Relaxed surfaces of Bi4Sb3Te (Pm)

Miller indices refer to the conventional cell with roughly a = 8.0 Å, b = 4.4 Å, c = 8.0 Å, beta = 107.9°. A slab's termination, or an adsorbate's site, needn't be the most stable one. Unless it was free, the lattice is the bulk crystal's, which may come from another functional.

A (010) slab with Bi2SbTe beyond the crystal's formula (22 Bi, 16 Sb and 6 Te atoms), relaxed in r2SCAN+rVV10:
44
Lattice="7.951 0 0 -3.0496 14.8939 0 0 0 27.6542" pbc="T T F"
Sb 2.422 1.701 7.416
Bi -2.919 14.764 7.559
Bi 1.128 3.665 9.214
Sb 1.011 8.991 9.339
Te -1.726 12.733 9.334
Te 3.67 5.176 9.353
Bi -1.503 7.49 9.408
Bi 3.65 11.267 9.439
Sb 6.526 1.55 9.516
Bi 3.864 0.192 9.556
Sb 4.873 9.214 11.242
Bi 2.515 7.327 11.257
Bi 5.124 3.733 11.565
Sb -0.488 5.627 11.604
Bi 0.038 10.736 11.643
Bi 7.883 0.001 11.678
Sb 2.346 1.836 11.653
Sb 2.303 12.71 11.669
Bi 3.777 0.198 13.827
Sb 6.457 1.565 13.827
Bi 0.989 3.763 13.827
Te 3.61 5.211 13.827
Bi -1.479 7.41 13.827
Sb 1.083 8.888 13.827
Bi 3.768 11.197 13.827
Te -1.634 12.642 13.827
Bi 7.883 0.001 15.976
Sb 2.346 1.836 16.001
Sb -0.488 5.627 16.05
Bi 0.038 10.736 16.011
Sb 2.303 12.71 15.985
Bi 5.124 3.733 16.089
Bi 2.515 7.327 16.397
Sb 4.873 9.214 16.412
Bi 3.864 0.192 18.098
Sb 6.526 1.55 18.138
Bi -1.503 7.49 18.246
Bi 3.65 11.267 18.215
Te 3.67 5.176 18.302
Sb 1.011 8.991 18.315
Te -1.726 12.733 18.32
Bi 1.128 3.665 18.44
Bi -2.919 14.764 20.095
Sb 2.422 1.701 20.238

A (010) slab with Bi2Sb2 beyond the crystal's formula (26 Bi, 20 Sb and 6 Te atoms), relaxed in r2SCAN+rVV10:
52
Lattice="7.951 0 0 -3.0496 14.8939 0 0 0 27.6542" pbc="T T F"
Bi 3.456 11.514 7.001
Te -1.854 12.815 7.118
Sb 6.65 1.582 7.224
Sb 0.631 9.014 7.15
Bi 4.119 0.052 7.411
Bi 6.171 7.485 7.87
Sb 4.489 9.657 9.002
Bi -0.31 11.079 9.141
Bi 5.592 3.437 9.24
Bi 2.313 7.669 9.151
Sb 0.085 5.065 9.326
Sb 2.107 12.867 9.263
Bi -2.955 14.877 9.332
Sb 2.568 1.673 9.41
Bi -1.373 7.123 10.935
Sb 0.935 8.983 11.474
Bi 3.883 0.086 11.592
Sb 6.473 1.617 11.579
Te 3.697 5.305 11.703
Te -1.797 12.674 11.712
Bi 1.147 3.749 11.794
Bi 3.695 10.972 11.856
Sb 2.486 1.518 13.827
Bi 5.234 3.646 13.827
Sb -0.31 5.441 13.827
Bi 2.399 7.443 13.827
Sb 4.959 9.014 13.827
Bi -0.247 11.029 13.827
Sb 2.181 12.76 13.827
Bi 4.869 14.797 13.827
Bi 3.695 10.972 15.799
Bi 1.147 3.749 15.86
Te -1.797 12.674 15.943
Te 3.697 5.305 15.952
Bi 3.883 0.086 16.063
Sb 6.473 1.617 16.076
Sb 0.935 8.983 16.18
Bi -1.373 7.123 16.719
Sb 2.568 1.673 18.244
Sb 0.085 5.065 18.328
Bi -2.955 14.877 18.323
Bi 5.592 3.437 18.414
Sb 2.107 12.867 18.391
Bi 2.313 7.669 18.503
Bi -0.31 11.079 18.513
Sb 4.489 9.657 18.652
Bi 6.171 7.485 19.784
Bi 4.119 0.052 20.244
Sb 6.65 1.582 20.43
Sb 0.631 9.014 20.504
Te -1.854 12.815 20.536
Bi 3.456 11.514 20.653

A (010) slab with Bi2SbTe beyond the crystal's formula (14 Bi, 10 Sb and 4 Te atoms), relaxed in r2SCAN+rVV10:
28
Lattice="7.951 0 0 2.4507 7.447 0 0 0 27.6542" pbc="T T F"
Sb 6.474 1.564 7.21
Bi 9.114 3.793 7.282
Te 3.727 5.226 7.258
Bi 6.456 7.431 7.459
Bi 5.304 3.514 9.202
Bi 7.917 0.007 9.297
Sb 2.427 1.76 9.308
Sb 7.71 5.352 9.373
Bi 3.913 0.085 11.603
Sb 6.519 1.572 11.635
Te 3.733 5.248 11.667
Bi 9.076 3.73 11.764
Sb 2.538 1.625 13.827
Bi 5.233 3.619 13.827
Sb 7.65 5.468 13.827
Bi 10.371 7.415 13.827
Bi 9.076 3.73 15.89
Sb 6.519 1.572 16.019
Te 3.733 5.248 15.987
Bi 3.913 0.085 16.051
Sb 2.427 1.76 18.346
Sb 7.71 5.352 18.281
Bi 7.917 0.007 18.357
Bi 5.304 3.514 18.452
Bi 6.456 7.431 20.195
Sb 6.474 1.564 20.444
Bi 9.114 3.793 20.372
Te 3.727 5.226 20.396

A (010) slab (24 Bi, 18 Sb and 6 Te atoms), relaxed in r2SCAN+rVV10:
48
Lattice="7.8398 0 0 2.8689 15.1051 0 0 0 27.6542" pbc="T T F"
Sb 0.892 1.801 7.318
Bi 4.102 0.155 7.351
Te 9.173 13.295 7.413
Bi 6.452 3.711 7.51
Sb 2.571 9.631 9.343
Bi 7.97 11.27 9.322
Sb 5.392 13.472 9.331
Bi 2.4 3.415 9.353
Sb 7.672 5.664 9.414
Bi 5.242 7.266 9.414
Bi 2.873 15.027 9.428
Sb 5.019 1.981 9.46
Bi 4.05 11.28 11.316
Sb 6.307 9.29 11.427
Te 3.722 5.855 11.506
Bi 9.296 7.911 11.529
Sb 1.166 2.014 11.719
Te 8.949 13.032 11.723
Bi 6.528 14.936 11.74
Bi 6.668 3.945 11.774
Sb 5.181 1.98 13.827
Bi 2.728 3.532 13.827
Sb 7.806 5.818 13.827
Bi 5.389 7.574 13.827
Sb 2.598 9.628 13.827
Bi 7.804 10.986 13.827
Sb 5.09 13.295 13.827
Bi 10.418 14.904 13.827
Sb 1.166 2.014 15.935
Bi 6.668 3.945 15.88
Te 8.949 13.032 15.931
Bi 6.528 14.936 15.914
Te 3.722 5.855 16.148
Bi 9.296 7.911 16.125
Sb 6.307 9.29 16.227
Bi 4.05 11.28 16.338
Sb 5.019 1.981 18.194
Sb 7.672 5.664 18.24
Bi 5.242 7.266 18.24
Bi 2.873 15.027 18.226
Bi 2.4 3.415 18.301
Sb 2.571 9.631 18.311
Bi 7.97 11.27 18.332
Sb 5.392 13.472 18.323
Bi 6.452 3.711 20.144
Te 9.173 13.295 20.241
Bi 4.102 0.155 20.303
Sb 0.892 1.801 20.336

A (010) slab with Te2 beyond the crystal's formula (24 Bi, 18 Sb and 8 Te atoms), relaxed in r2SCAN+rVV10:
50
Lattice="7.8398 0 0 2.8689 15.1051 0 0 0 27.6542" pbc="T T F"
Te 3.946 5.78 7.201
Sb 6.508 9.461 7.238
Te 8.871 13.307 7.282
Bi 4.151 11.231 7.465
Bi 6.586 15.086 7.501
Bi 2.798 3.943 9.123
Bi 5.334 7.474 9.138
Sb 7.73 5.69 9.296
Sb 5.005 1.939 9.354
Bi 7.862 11.058 9.361
Sb 5.169 13.254 9.436
Bi 10.482 14.883 9.426
Sb 2.634 9.6 9.502
Bi 9.012 7.348 11.382
Sb 1.09 1.959 11.5
Bi 6.671 3.905 11.478
Te 3.636 5.58 11.576
Te 9.164 13.436 11.628
Bi 3.909 0.23 11.694
Sb 6.401 9.444 11.712
Bi 3.9 11.155 11.795
Bi 0.141 0.186 13.827
Sb 5.057 2.015 13.827
Bi 2.487 3.496 13.827
Sb 7.671 5.757 13.827
Bi 5.245 7.474 13.827
Sb 2.46 9.466 13.827
Bi 7.772 11.081 13.827
Sb 5.32 13.411 13.827
Sb 6.401 9.444 15.942
Bi 3.9 11.155 15.859
Bi 3.909 0.23 15.961
Te 9.164 13.436 16.026
Te 3.636 5.58 16.079
Sb 1.09 1.959 16.154
Bi 6.671 3.905 16.176
Bi 9.012 7.348 16.273
Sb 2.634 9.6 18.153
Sb 5.169 13.254 18.218
Bi 10.482 14.883 18.228
Sb 5.005 1.939 18.3
Bi 7.862 11.058 18.293
Sb 7.73 5.69 18.358
Bi 2.798 3.943 18.531
Bi 5.334 7.474 18.517
Bi 4.151 11.231 20.189
Bi 6.586 15.086 20.153
Sb 6.508 9.461 20.416
Te 8.871 13.307 20.372
Te 3.946 5.78 20.453

A (010) slab (24 Bi, 18 Sb and 6 Te atoms), relaxed in r2SCAN+rVV10:
48
Lattice="7.8398 0 0 2.8689 15.1051 0 0 0 27.6542" pbc="T T F"
Sb 7.565 5.783 7.25
Sb 5.16 2.075 7.446
Bi 2.716 3.666 7.443
Bi 5.181 7.436 7.452
Bi 9.206 7.958 8.57
Sb 1.051 2.011 9.341
Te 3.525 5.878 9.328
Bi 6.603 3.925 9.357
Te 9.048 13.287 9.396
Bi 3.992 0.225 9.468
Sb 6.481 9.334 9.471
Bi 4.039 11.073 9.486
Sb 2.404 9.295 11.223
Bi 8.052 11.24 11.493
Bi 10.605 14.848 11.468
Sb 5.051 12.939 11.6
Sb 4.964 1.811 11.746
Bi 2.411 3.391 11.663
Sb 7.91 5.885 11.657
Bi 5.498 7.594 11.712
Bi 3.814 0.013 13.827
Sb 0.933 1.896 13.827
Bi 6.745 4.166 13.827
Te 3.778 5.607 13.827
Bi 1.529 7.479 13.827
Sb 6.488 9.538 13.827
Bi 4.001 11.187 13.827
Te 9.135 13.321 13.827
Sb 4.964 1.811 15.908
Bi 5.498 7.594 15.942
Bi 2.411 3.391 15.991
Sb 7.91 5.885 15.997
Sb 5.051 12.939 16.054
Bi 8.052 11.24 16.162
Bi 10.605 14.848 16.186
Sb 2.404 9.295 16.432
Bi 3.992 0.225 18.186
Sb 6.481 9.334 18.183
Bi 4.039 11.073 18.168
Sb 1.051 2.011 18.314
Bi 6.603 3.925 18.297
Te 3.525 5.878 18.326
Te 9.048 13.287 18.258
Bi 9.206 7.958 19.084
Sb 5.16 2.075 20.208
Bi 2.716 3.666 20.211
Bi 5.181 7.436 20.202
Sb 7.565 5.783 20.404

A (010) slab with Bi2 beyond the crystal's formula (26 Bi, 18 Sb and 6 Te atoms), relaxed in r2SCAN+rVV10:
50
Lattice="7.8398 0 0 2.8689 15.1051 0 0 0 27.6542" pbc="T T F"
Sb 0.843 1.994 7.156
Te 9.155 13.275 7.384
Bi 6.688 14.893 7.355
Bi 6.278 3.643 7.496
Bi 5.764 10.595 7.496
Bi 2.38 3.529 9.197
Bi 10.704 15.088 9.242
Sb 4.83 1.751 9.337
Sb 7.538 5.732 9.331
Bi 5.374 7.993 9.26
Sb 5.212 13.085 9.271
Sb 2.565 9.465 9.367
Bi 8 11.291 9.43
Bi 9.168 7.658 11.405
Te 3.672 5.88 11.509
Sb 1.117 2.192 11.582
Bi 6.565 4.041 11.596
Bi 3.807 11.124 11.586
Sb 6.323 9.506 11.712
Te 9.119 13.497 11.735
Bi 6.544 15.073 11.798
Bi 7.739 0.072 13.827
Sb 4.886 1.864 13.827
Bi 2.568 3.763 13.827
Sb 7.593 5.765 13.827
Bi 5.183 7.521 13.827
Sb 2.313 9.495 13.827
Bi 7.846 11.375 13.827
Sb 5.083 13.287 13.827
Sb 6.323 9.506 15.942
Te 9.119 13.497 15.919
Bi 6.544 15.073 15.856
Sb 1.117 2.192 16.072
Bi 6.565 4.041 16.058
Te 3.672 5.88 16.146
Bi 3.807 11.124 16.068
Bi 9.168 7.658 16.249
Bi 8 11.291 18.224
Sb 4.83 1.751 18.318
Sb 7.538 5.732 18.323
Sb 2.565 9.465 18.287
Bi 5.374 7.993 18.394
Sb 5.212 13.085 18.383
Bi 10.704 15.088 18.412
Bi 2.38 3.529 18.458
Bi 6.278 3.643 20.158
Bi 5.764 10.595 20.158
Te 9.155 13.275 20.27
Bi 6.688 14.893 20.299
Sb 0.843 1.994 20.498

A (010) slab with Sb2Te2 beyond the crystal's formula (24 Bi, 20 Sb and 8 Te atoms), relaxed in r2SCAN+rVV10:
52
Lattice="7.8398 0 0 2.8689 15.1051 0 0 0 27.6542" pbc="T T F"
Te 4.107 5.605 7.065
Sb 6.58 9.277 7.064
Sb 8.27 3.096 7.288
Bi 8.954 7.492 7.293
Te 9.142 13.067 7.41
Bi 3.586 11.343 7.47
Bi 2.697 3.941 8.994
Bi 5.159 7.567 9.037
Bi 7.834 0.703 9.125
Sb 7.835 5.292 9.102
Bi 7.563 11.151 9.191
Sb 2.575 9.132 9.299
Sb 5.21 13.001 9.335
Sb 5.167 1.844 9.434
Bi 3.884 0.172 11.511
Bi 6.368 3.702 11.527
Te 9.314 13.058 11.618
Sb 1.354 1.76 11.68
Te 4.074 5.538 11.652
Sb 6.607 9.307 11.667
Bi 4.014 11.564 11.657
Bi 9 7.599 11.763
Bi 7.748 0.057 13.827
Sb 5.214 1.718 13.827
Bi 2.47 3.911 13.827
Sb 7.862 5.536 13.827
Bi 5.18 7.643 13.827
Sb 2.618 9.196 13.827
Bi 7.778 11.257 13.827
Sb 5.385 13.09 13.827
Bi 9 7.599 15.891
Sb 1.354 1.76 15.974
Te 4.074 5.538 16.002
Sb 6.607 9.307 15.987
Bi 4.014 11.564 15.997
Te 9.314 13.058 16.036
Bi 3.884 0.172 16.143
Bi 6.368 3.702 16.127
Sb 5.167 1.844 18.22
Sb 5.21 13.001 18.32
Sb 2.575 9.132 18.355
Bi 7.834 0.703 18.529
Bi 7.563 11.151 18.463
Sb 7.835 5.292 18.553
Bi 5.159 7.567 18.617
Bi 2.697 3.941 18.66
Bi 3.586 11.343 20.184
Te 9.142 13.067 20.244
Sb 8.27 3.096 20.366
Bi 8.954 7.492 20.362
Te 4.107 5.605 20.589
Sb 6.58 9.277 20.591

A (010) slab with Bi6Sb2Te2 beyond the crystal's formula (14 Bi, 8 Sb and 4 Te atoms), relaxed in r2SCAN+rVV10:
26
Lattice="7.951 0 0 2.4507 7.447 0 0 0 27.6542" pbc="T T F"
Bi 5.423 1.247 7.232
Te 3.475 5.217 7.255
Bi 1.223 3.396 7.533
Sb 2.864 1.192 8.9
Bi 7.422 0.001 9.202
Bi 4.982 3.495 9.212
Sb 7.762 5.215 9.391
Bi 3.741 0.029 11.628
Sb 6.324 1.568 11.645
Bi 8.866 3.667 11.653
Te 3.538 5.307 11.673
Sb 2.398 1.542 13.827
Bi 4.938 3.64 13.827
Sb 7.588 5.276 13.827
Bi 10.156 7.35 13.827
Bi 3.741 0.029 16.027
Sb 6.324 1.568 16.009
Bi 8.866 3.667 16.001
Te 3.538 5.307 15.982
Sb 7.762 5.215 18.263
Bi 4.982 3.495 18.442
Bi 7.422 0.001 18.452
Sb 2.864 1.192 18.755
Bi 1.223 3.396 20.122
Bi 5.423 1.247 20.423
Te 3.475 5.217 20.399

A (010) slab with Bi2Sb5Te beyond the crystal's formula (22 Bi, 20 Sb and 6 Te atoms), relaxed in r2SCAN+rVV10:
48
Lattice="7.8398 0 0 2.8689 15.1051 0 0 0 27.6542" pbc="T T F"
Te 8.907 13.274 7.128
Sb 6.568 9.594 7.253
Sb 2.111 0.507 7.424
Bi 4.167 11.37 7.417
Bi 10.372 14.959 8.998
Bi 2.316 2.984 9.118
Bi 7.971 11.371 9.155
Sb 5.132 13.478 9.331
Sb 5.028 2.043 9.45
Sb 7.667 5.795 9.366
Bi 5.52 7.855 9.412
Sb 2.63 9.747 9.374
Bi 6.412 3.902 11.339
Bi 9.011 7.343 11.515
Sb 0.945 2.087 11.624
Te 3.635 5.747 11.571
Bi 3.817 0.251 11.664
Sb 6.336 9.559 11.735
Bi 3.857 11.224 11.708
Te 8.966 13.432 11.694
Sb 4.924 2.068 13.827
Bi 2.435 3.734 13.827
Sb 7.68 5.925 13.827
Bi 5.198 7.602 13.827
Sb 2.421 9.669 13.827
Bi 7.886 11.455 13.827
Sb 5.165 13.454 13.827
Bi 10.639 15.09 13.827
Sb 6.336 9.559 15.92
Bi 3.857 11.224 15.947
Bi 3.817 0.251 15.99
Sb 0.945 2.087 16.03
Te 8.966 13.432 15.96
Te 3.635 5.747 16.083
Bi 9.011 7.343 16.139
Bi 6.412 3.902 16.315
Sb 5.028 2.043 18.204
Bi 5.52 7.855 18.243
Sb 7.667 5.795 18.288
Sb 2.63 9.747 18.281
Sb 5.132 13.478 18.323
Bi 2.316 2.984 18.537
Bi 7.971 11.371 18.499
Bi 10.372 14.959 18.656
Sb 2.111 0.507 20.23
Bi 4.167 11.37 20.237
Sb 6.568 9.594 20.401
Te 8.907 13.274 20.526

A (010) slab with Sb4 beyond the crystal's formula (24 Bi, 22 Sb and 6 Te atoms), relaxed in r2SCAN+rVV10:
52
Lattice="7.8398 0 0 2.8689 15.1051 0 0 0 32.0523" pbc="T T F"
Sb 1.017 2.003 7.33
Sb 7.693 4.409 8.288
Sb 5.092 1.676 9.189
Sb 5.327 13.361 9.442
Bi 0.178 0.163 9.497
Bi 2.487 3.433 9.482
Bi 6.517 3.629 10.934
Bi 3.843 0.065 11.34
Sb 6.424 9.648 11.46
Bi 4.204 11.665 11.647
Te 9.058 13.249 11.635
Te 3.742 5.747 11.69
Sb 1.084 1.974 11.751
Bi 9.169 7.478 11.752
Bi 5.4 7.848 13.641
Bi 7.887 11.138 13.567
Sb 7.647 5.841 13.688
Sb 5.069 2.159 13.805
Sb 2.418 9.346 13.78
Bi 2.647 3.891 13.866
Sb 5.185 13.298 13.941
Bi 10.564 14.999 13.877
Bi 3.928 0.47 16.026
Sb 1.012 1.911 16.026
Bi 6.495 3.725 16.026
Te 3.74 5.858 16.026
Bi 9.04 7.516 16.026
Sb 6.399 9.578 16.026
Bi 4.069 11.43 16.026
Te 8.942 13.438 16.026
Sb 5.185 13.298 18.111
Sb 5.069 2.159 18.247
Bi 2.647 3.891 18.186
Bi 10.564 14.999 18.175
Sb 2.418 9.346 18.272
Sb 7.647 5.841 18.364
Bi 5.4 7.848 18.412
Bi 7.887 11.138 18.485
Sb 1.084 1.974 20.301
Bi 9.169 7.478 20.3
Te 3.742 5.747 20.362
Bi 4.204 11.665 20.406
Te 9.058 13.249 20.417
Sb 6.424 9.648 20.593
Bi 3.843 0.065 20.712
Bi 6.517 3.629 21.118
Bi 0.178 0.163 22.555
Bi 2.487 3.433 22.571
Sb 5.327 13.361 22.611
Sb 5.092 1.676 22.863
Sb 7.693 4.409 23.765
Sb 1.017 2.003 24.722

A (010) slab with Bi4 beyond the crystal's formula (28 Bi, 18 Sb and 6 Te atoms), relaxed in r2SCAN+rVV10:
52
Lattice="7.951 0 0 -3.0496 14.8939 0 0 0 27.6542" pbc="T T F"
Bi 5.516 1.317 7.243
Sb 0.724 8.96 7.185
Te -1.926 12.672 7.282
Bi 3.601 11.064 7.447
Bi 6.342 7.192 7.478
Bi 2.45 3.802 7.569
Sb 2.829 1.094 8.65
Bi 5.146 3.642 9.119
Sb 0.098 5.045 9.088
Bi 7.525 0.076 9.207
Bi -0.413 10.925 9.186
Bi 2.13 7.503 9.382
Sb 4.945 9.015 9.351
Sb 2.219 12.787 9.411
Bi 3.657 0.202 11.471
Sb 6.345 1.584 11.615
Te -1.912 12.725 11.611
Bi 0.948 3.682 11.676
Te 3.588 5.252 11.683
Bi 6.24 7.424 11.665
Sb 0.882 9.009 11.657
Bi 3.306 11.227 11.69
Sb 2.359 1.618 13.827
Bi 5.003 3.607 13.827
Sb -0.348 5.31 13.827
Bi 2.282 7.347 13.827
Sb 4.935 8.96 13.827
Bi -0.599 11.226 13.827
Sb 2.026 12.883 13.827
Bi 4.615 14.885 13.827
Sb 6.345 1.584 16.039
Bi 0.948 3.682 15.978
Te 3.588 5.252 15.971
Bi 6.24 7.424 15.989
Sb 0.882 9.009 15.998
Bi 3.306 11.227 15.964
Te -1.912 12.725 16.044
Bi 3.657 0.202 16.183
Sb 2.219 12.787 18.243
Bi 2.13 7.503 18.273
Sb 4.945 9.015 18.303
Bi 7.525 0.076 18.447
Bi 5.146 3.642 18.535
Bi -0.413 10.925 18.468
Sb 0.098 5.045 18.567
Sb 2.829 1.094 19.004
Bi 2.45 3.802 20.085
Bi 6.342 7.192 20.176
Bi 3.601 11.064 20.207
Bi 5.516 1.317 20.411
Te -1.926 12.672 20.373
Sb 0.724 8.96 20.469

A (211) slab (20 Bi, 15 Sb and 5 Te atoms), relaxed in r2SCAN+rVV10 with the first 16 atoms held:
40
Lattice="9.0863 0 0 -2.1131 11.5918 0 0 0 26.0304" pbc="T T F"
Sb 2.235 10.607 10.937
Sb 6.784 10.626 10.919
Bi 4.487 8.624 11.328
Bi 0.012 8.628 11.383
Te 2.227 6.279 12.18
Sb 6.77 6.284 12.175
Bi -0.122 4.247 12.582
Bi 4.615 4.268 12.723
Sb 2.219 1.964 13.409
Sb 6.768 1.983 13.392
Bi 2.358 11.574 13.801
Bi 6.97 11.578 13.856
Sb 4.641 9.233 14.647
Te 0.098 9.229 14.653
Bi 6.836 7.196 15.055
Bi 2.486 7.218 15.196
Sb 2.088 0.486 7.286
Te 6.683 0.296 7.382
Bi 6.986 10.039 7.768
Bi 2.165 10.14 7.866
Sb 4.468 7.645 8.508
Sb -0.048 7.613 8.559
Bi 2.27 5.731 8.963
Bi 6.732 5.813 9.138
Sb -0.121 3.354 9.722
Te 4.389 3.256 9.771
Bi 2.052 1.35 10.119
Bi 6.82 1.342 10.202
Sb 0.057 4.907 15.841
Sb 4.587 4.885 15.844
Bi 2.281 2.931 16.245
Bi 6.92 2.96 16.271
Sb 4.53 0.539 16.883
Te 0 0.507 17.198
Bi 0.275 10.244 17.544
Bi 4.617 10.214 17.468
Sb 6.915 7.742 18.133
Sb 2.379 7.743 18.269
Bi 0.074 5.852 18.631
Bi 4.703 5.895 18.67

A (212) slab (24 Bi, 18 Sb and 6 Te atoms), relaxed in r2SCAN+rVV10 with the first 16 atoms held:
48
Lattice="11.8571 0 0 -4.882 10.7239 0 0 0 25.8786" pbc="T T F"
Bi 5.329 4.229 11.326
Bi -2.989 9.559 11.441
Sb 3.545 1.341 11.476
Sb 7.032 6.705 11.474
Bi -2.283 5.275 12.281
Bi 1.16 10.567 12.283
Te 7.842 2.397 12.505
Sb -0.523 7.787 12.483
Bi 2.067 6.351 13.374
Bi 10.487 0.957 13.489
Sb 0.282 3.463 13.524
Sb 3.77 8.827 13.522
Bi 2.78 1.966 14.331
Bi 6.311 7.397 14.329
Sb -3.786 9.909 14.531
Te 4.579 4.519 14.553
Bi 0.267 0.092 7.432
Sb 5.09 7.999 7.426
Sb 1.826 2.608 7.476
Bi 2.902 6.001 7.455
Te -2.456 8.932 8.175
Bi 7.451 6.511 8.389
Bi 4.221 1.248 8.483
Sb 6.099 3.591 8.456
Bi 0.557 7.507 8.998
Bi 8.569 2.293 9.367
Sb -1.548 4.731 9.431
Sb 2.004 10.04 9.451
Bi 0.915 3.267 10.243
Te 11.245 0.228 10.319
Bi 4.449 8.591 10.251
Sb 2.769 5.64 10.364
Bi -1.174 8.418 15.388
Sb 5.355 0.201 15.517
Sb 8.838 5.581 15.567
Bi 7.321 3.022 15.753
Bi -0.488 4.169 16.338
Bi 3.037 9.554 16.322
Sb 9.695 1.2 16.392
Te 1.26 6.549 16.353
Sb 2.11 2.254 17.36
Sb 5.611 7.607 17.39
Bi -4.35 10.504 17.525
Bi 4.169 5.046 17.568
Bi 4.584 0.928 18.277
Bi 8.071 6.322 18.331
Sb 6.334 3.31 18.576
Te -2.145 8.72 18.581

A (211) slab (40 Bi, 30 Sb and 10 Te atoms), relaxed in r2SCAN+rVV10 with the first 28 atoms held:
80
Lattice="11.7828 0 0 3.259 17.8781 0 0 0 26.8275" pbc="T T F"
Bi 9.309 2.978 11.328
Bi 10.939 11.917 11.328
Bi 10.116 7.379 11.383
Bi 11.745 16.318 11.383
Sb 6.597 1.152 12.175
Te 7.408 5.622 12.18
Sb 8.227 10.091 12.175
Te 9.037 14.561 12.18
Bi 5.829 8.297 12.582
Bi 7.459 17.236 12.582
Bi 5.001 3.634 12.723
Bi 6.631 12.573 12.723
Sb 2.367 1.925 13.392
Sb 3.164 6.403 13.409
Sb 3.996 10.864 13.392
Sb 4.794 15.342 13.409
Bi 12.593 4.544 13.801
Bi 14.222 13.483 13.801
Bi 11.77 0.006 13.856
Bi 13.399 8.945 13.856
Sb 9.881 2.717 14.647
Sb 11.51 11.656 14.647
Te 10.691 7.188 14.653
Te 12.32 16.127 14.653
Bi 7.483 0.923 15.055
Bi 9.113 9.862 15.055
Bi 8.284 5.199 15.196
Bi 9.914 14.138 15.196
Sb 1.84 6.725 7.3
Sb 3.409 15.699 7.305
Te 0.772 2.297 7.377
Bi 11.21 4.971 7.722
Bi 10.332 0.282 7.834
Bi 13.228 13.544 7.827
Bi 12.485 9.374 7.884
Sb 8.332 3.194 8.529
Sb 9.222 7.647 8.522
Sb 10.025 12.116 8.498
Sb 10.847 16.472 8.529
Bi 6.945 5.823 9.084
Bi 7.829 10.192 9.137
Bi 8.545 14.594 9.077
Bi 6.215 1.179 9.154
Bi 3.03 10.967 9.483
Te 4.064 3.953 9.722
Sb 4.929 8.494 9.708
Sb 6.605 17.423 9.703
Te 5.652 12.945 9.818
Bi 2.685 6.593 10.105
Bi 4.286 15.589 10.117
Bi 1.771 2.019 10.297
Sb 11.589 4.853 10.708
Sb 13.242 13.759 10.754
Sb 10.778 0.361 10.874
Sb 12.432 9.333 10.854
Sb 6.424 8.009 15.819
Sb 7.243 12.517 15.847
Sb 5.611 3.544 15.859
Sb 8.075 16.972 15.864
Bi 4.107 6.15 16.246
Bi 4.85 10.552 16.228
Bi 5.76 15.114 16.239
Bi 3.286 1.618 16.453
Sb 1.285 4.363 16.831
Sb 2.993 13.361 16.815
Te 2.111 8.952 16.936
Te 3.717 17.792 17.113
Bi 10.82 2.527 17.453
Bi 12.485 11.557 17.466
Bi 13.266 15.757 17.561
Bi 11.502 6.72 17.651
Sb 9.672 9.747 18.126
Sb 7.961 0.669 18.173
Sb 8.883 5.365 18.19
Sb 10.479 14.157 18.22
Bi 7.4 7.9 18.606
Bi 8.246 12.244 18.654
Bi 8.914 16.764 18.682
Bi 6.399 3.087 18.773
Te 3.886 1.699 19.398

A (310) slab (20 Bi, 15 Sb and 5 Te atoms), relaxed in r2SCAN+rVV10 with the first 16 atoms held:
40
Lattice="7.951 0 0 2.4507 15.1507 0 0 0 25.5905" pbc="T T F"
Bi 6.344 13.245 10.76
Bi 5.274 5.599 10.885
Sb 6.518 2.711 11.529
Sb 7.737 10.272 11.554
Bi 9.028 7.56 11.884
Bi 10.398 15.141 11.875
Sb 2.536 4.613 12.632
Te 3.761 12.184 12.641
Bi 3.893 1.925 12.922
Bi 5.274 9.429 13.047
Sb 6.518 6.541 13.691
Sb 7.737 14.102 13.715
Bi 7.947 3.82 14.037
Bi 9.028 11.391 14.046
Te 1.311 0.863 14.802
Sb 2.536 8.443 14.794
Sb 7.766 2.668 7.284
Bi 3.391 15.138 7.715
Te 3.884 4.459 8.419
Sb 5.155 11.957 8.371
Bi 5.316 1.851 8.732
Bi 7.218 9.864 8.709
Sb 7.752 6.503 9.393
Sb 9.131 13.927 9.439
Bi 1.168 3.822 9.703
Bi 2.474 11.235 9.676
Sb 2.438 0.668 10.199
Te 3.792 8.259 10.575
Bi 3.775 5.748 15.163
Bi 5.262 13.389 15.361
Sb 5.117 2.73 15.591
Sb 6.354 10.302 15.89
Bi 7.887 7.696 16.105
Bi 6.285 0.074 16.304
Sb 2.419 12.175 16.713
Te 1.343 4.669 16.908
Bi 2.709 2.12 17.145
Bi 3.721 9.574 17.239
Sb 6.532 14.117 18.027
Bi 7.892 11.535 18.18
